Relaxed surfaces of ZnHgI4 (I41cd)

Miller indices refer to the conventional cell with roughly a = 12.6 Å, c = 24.8 Å. A slab's termination, or an adsorbate's site, needn't be the most stable one. Unless it was free, the lattice is the bulk crystal's, which may come from another functional.

A (112) slab (16 Hg, 64 I and 16 Zn atoms), relaxed in r2SCAN with the first 48 atoms held:
96
Lattice="15.2685 0 0 0 18.0218 0 0 0 26.8135" pbc="T T F"
Hg 15.029 13.642 10.613
Zn 3.562 15.643 10.597
Zn 11.196 15.895 10.597
Hg 7.395 17.896 10.613
Zn 11.072 2.127 10.767
Zn 3.438 11.389 10.767
I 8.748 15.592 11.511
I 1.114 15.946 11.511
I 12.379 0 11.592
I 1.022 2.226 11.611
I 12.349 4.29 11.574
I 4.745 4.505 11.592
I 12.379 9.011 11.592
I 4.715 9.226 11.574
I 8.657 11.29 11.611
I 4.745 13.516 11.592
I 12.353 13.732 11.569
I 4.718 17.806 11.569
I 8.617 2.212 11.665
I 0.983 11.304 11.665
I 0.906 6.583 11.796
I 8.54 6.933 11.796
Zn 2.244 4.401 12.399
Zn 9.879 9.116 12.399
Hg 12.25 4.38 14.414
Hg 4.616 9.137 14.414
I 2.185 4.502 15.035
I 9.819 9.014 15.035
I 1.879 0 15.078
I 6.09 2.078 15.147
I 9.514 4.505 15.078
I 1.879 9.011 15.078
I 13.724 11.438 15.147
I 9.514 13.516 15.078
I 13.624 6.718 15.26
I 5.989 6.799 15.26
I 5.95 15.743 15.314
I 13.584 15.795 15.314
I 13.517 2.076 15.431
I 5.882 11.441 15.431
I 1.93 13.519 15.383
I 9.565 18.019 15.383
Hg 3.42 2.151 16.049
Hg 11.055 11.365 16.049
Zn 14.706 13.621 16.239
Zn 7.071 17.917 16.239
Hg 10.906 15.667 16.252
Hg 3.272 15.871 16.252
I 7.167 0.083 7.737
I 14.801 13.433 7.737
I 7.372 13.66 7.73
I 15.007 17.879 7.73
Hg 9.9 0.007 7.808
I 14.809 4.381 7.753
I 7.174 9.135 7.753
Hg 2.265 13.509 7.808
I 3.696 2.435 7.886
I 11.331 11.082 7.886
I 11.165 6.742 8.048
I 3.531 6.774 8.048
I 11.306 15.688 7.971
I 3.671 15.85 7.971
I 11.212 2.392 8.127
I 7.185 4.589 8.117
I 14.82 8.927 8.117
I 3.578 11.124 8.127
Hg 0.965 2.033 8.732
Hg 8.599 11.483 8.732
Zn 4.68 4.607 8.955
Hg 0.838 6.502 8.973
Hg 8.473 7.015 8.973
Zn 12.314 8.909 8.955
Hg 9.77 4.602 17.897
Zn 13.551 6.587 17.879
Zn 5.917 6.929 17.879
Hg 2.136 8.914 17.897
Zn 13.482 2.239 18.091
Zn 5.848 11.277 18.091
I 14.73 4.475 18.83
I 3.47 6.577 18.781
I 11.104 6.939 18.781
I 7.096 9.041 18.83
I 7.047 0.014 18.882
I 3.316 2.281 18.921
I 7.086 4.768 18.869
I 14.721 8.748 18.869
I 10.95 11.235 18.921
I 14.681 13.503 18.882
Zn 4.5 0.054 19.015
I 14.618 0.212 19.049
I 10.966 2.316 18.984
I 3.332 11.2 18.984
I 6.984 13.304 19.049
Zn 12.134 13.462 19.015
I 10.859 15.639 19.127
I 3.225 15.9 19.127

A (101) slab (8 Hg, 32 I and 8 Zn atoms), relaxed in r2SCAN with the first 28 atoms held:
48
Lattice="12.7433 0 0 -6.3717 13.8755 0 0 0 29.6502" pbc="T T F"
Zn 1.578 3.194 11.902
Zn 4.942 10.051 12.059
I 3.184 8.164 12.58
I 0.249 1.111 12.803
I 6.621 1.112 12.8
I -3.184 7.935 13.023
Hg 4.762 5.95 13.328
Hg -1.432 12.822 13.456
I 3.036 3.798 14.016
I 0 10.469 14.052
I 6.372 10.696 14.17
I 9.407 3.656 14.291
Zn 7.802 8.601 14.863
Zn 7.95 1.582 15.021
I -0.047 6.569 15.634
I 6.324 6.578 15.616
I -3.176 13.533 15.583
I 3.176 13.49 15.667
Hg 1.432 11.344 16.317
Hg -1.61 4.34 16.445
I 0 2.068 16.882
I -3.34 9.271 16.85
I 6.372 2.295 17
I 3.031 9.133 17.117
Zn 4.793 0.268 17.562
Zn 1.43 7.125 17.72
I 3.187 5.238 18.241
I -0.249 12.061 18.463
I -0.14 4.143 7.114
Hg 0.936 1.944 8.327
I 6.436 13.274 8.444
I 9.665 6.59 8.605
Zn -1.615 4.588 9.345
I 9.63 2.467 9.745
I 3.169 2.57 9.886
I 6.395 9.451 9.954
Hg 11.196 0.366 10.83
Hg 7.952 7.222 10.924
I 6.251 5.007 11.07
I -0.029 5.195 11.323
I 3.263 12.005 11.348
I 9.543 4.98 18.623
Hg 1.506 3.126 19.088
I 3.267 0.864 19.579
I -0.005 7.766 19.768
Zn -1.57 5.771 20.599
I -0.037 3.669 21.288
I 9.792 6.423 22.554

A (110) slab (16 Hg, 64 I and 16 Zn atoms), relaxed in r2SCAN with the first 68 atoms held:
96
Lattice="15.2685 0 0 -4.6328 14.5487 0 0 0 36.376" pbc="T T F"
I 10.25 8.983 11.433
Zn 7.757 8.127 11.535
I 5.403 12.797 11.645
Hg 8.08 13.753 11.556
I 3.907 5.296 13.508
I 1.799 12.854 13.505
I 1.357 1.831 13.642
Hg 3.957 8.113 13.581
Zn -3.388 13.768 13.557
I 8.991 1.831 13.723
I -0.999 9.052 13.656
I 6.635 9.052 13.709
Hg 11.591 8.113 13.784
Zn 4.247 13.768 13.808
I 11.542 5.296 13.857
I 9.433 12.854 13.86
I -2.231 12.797 15.72
Zn 0.122 8.127 15.83
Hg 0.446 13.753 15.809
I 4.881 2.013 15.935
I 12.821 2.057 15.938
I 0.112 5.499 15.935
I 2.615 8.983 15.932
I 10.199 9.287 15.935
I 5.43 12.773 15.935
Zn 12.88 4.692 16.04
Hg 7.617 2.677 16.061
I 7.716 5.517 16.151
I 6.568 8.935 18.011
I -0.859 9.219 18.013
Hg 11.74 8.316 18.086
I 1.668 12.7 18.148
Zn 4.123 13.599 18.062
I 3.984 5.426 18.228
I 11.658 5.48 18.214
I 9.342 12.754 18.162
Hg 14.056 1.042 18.29
Zn 6.439 6.325 18.314
I 8.884 1.66 18.365
I 1.457 1.944 18.363
I 5.4 12.792 20.225
Hg 5.301 9.951 20.315
Zn 10.564 11.966 20.336
I 4.932 1.709 20.444
I 12.515 2.013 20.441
I 7.746 5.499 20.441
I 2.564 9.287 20.441
I 10.504 9.331 20.438
I -2.204 12.773 20.441
Zn 2.439 0.852 20.546
Hg 2.762 6.479 20.567
I 0.085 5.522 20.656
I 11.749 5.58 22.516
I 9.225 12.57 22.519
Hg 13.908 0.839 22.592
Zn 6.563 6.494 22.568
I 1.317 1.778 22.72
I 8.951 1.778 22.667
I -0.96 9.106 22.734
I 6.674 9.106 22.653
Hg 6.273 0.839 22.795
Zn -1.071 6.494 22.819
I 4.115 5.58 22.871
I 1.591 12.57 22.868
I 7.72 5.522 24.731
Zn 10.073 0.852 24.841
Hg 10.396 6.479 24.82
I 12.566 1.709 24.943
I -2.334 12.203 7.204
I 1.401 1.499 8.825
Zn -3.407 13.328 9.135
I 4.002 5.283 9.161
I 9.242 12.802 9.186
I 6.743 9.229 9.329
Hg 4.382 7.88 9.808
Hg 0.12 1.909 11.159
I 5.29 1.928 11.296
I 2.583 9.303 11.335
I 12.64 2.087 11.427
Zn 5.293 4.41 11.42
I 7.716 5.521 11.399
I -2.235 12.764 11.452
I 0.082 5.489 24.924
I 10.324 9.361 24.949
I 4.899 2.028 25.041
Zn 2.977 11.684 24.956
I 5.399 12.796 24.977
I 2.974 9.202 25.08
Hg -2.197 9.183 25.217
Hg 6.699 0.605 26.568
I 9.059 1.955 27.047
I 11.558 5.528 27.19
Zn -1.09 6.054 27.241
I 1.685 12.557 27.215
I -0.916 8.774 27.551
I -0.018 4.929 29.172
